Relaxed crystal structures

TaSe2 (P63/mmc), relaxed in r2SCAN:
{"group": "P6_3/mmc", "cell": {"a": 3.488, "c": 26.31}, "sites": [["Ta", "2a", 0, 0, 0], ["Ta", "2b", 0, 0, 0.25], ["Se", "4f", "1/3", "2/3", 0.0622], ["Se", "4f", "2/3", "1/3", 0.1871]]}

TaSe2 (Fd-3m), relaxed in r2SCAN:
{"group": "Fd-3m", "origin": 2, "cell": {"a": 10.244}, "sites": [["Ta", "16d", 0.5, 0.5, 0.5], ["Se", "32e", 0.2463, 0.2463, 0.2463]]}

TaSe4 (Cccm), relaxed in r2SCAN:
{"group": "Cccm", "cell": {"a": 13.975, "b": 5.851, "c": 6.503}, "sites": [["Ta", "4a", 0, 0, 0.25], ["Se", "8l", 0.0819, 0.3041, 0], ["Se", "8l", 0.1463, 0.9233, 0]]}

TaSe3 (P21/m), relaxed in r2SCAN:
{"group": "P2_1/m", "cell": {"a": 5.361, "b": 3.488, "c": 9.525, "beta": 97.79}, "sites": [["Ta", "2e", 0.2902, 0.25, 0.6655], ["Se", "2e", 0.7608, 0.25, 0.5448], ["Se", "2e", 0.4282, 0.25, 0.1789], ["Se", "2e", 0.9167, 0.25, 0.1787]]}

TaSe2 (P63/mmc), relaxed in PBEsol:
{"group": "P6_3/mmc", "cell": {"a": 3.423, "c": 24.899}, "sites": [["Ta", "2a", 0, 0, 0], ["Ta", "2b", 0, 0, 0.25], ["Se", "4f", "1/3", "2/3", 0.0669], ["Se", "4f", "2/3", "1/3", 0.1832]]}
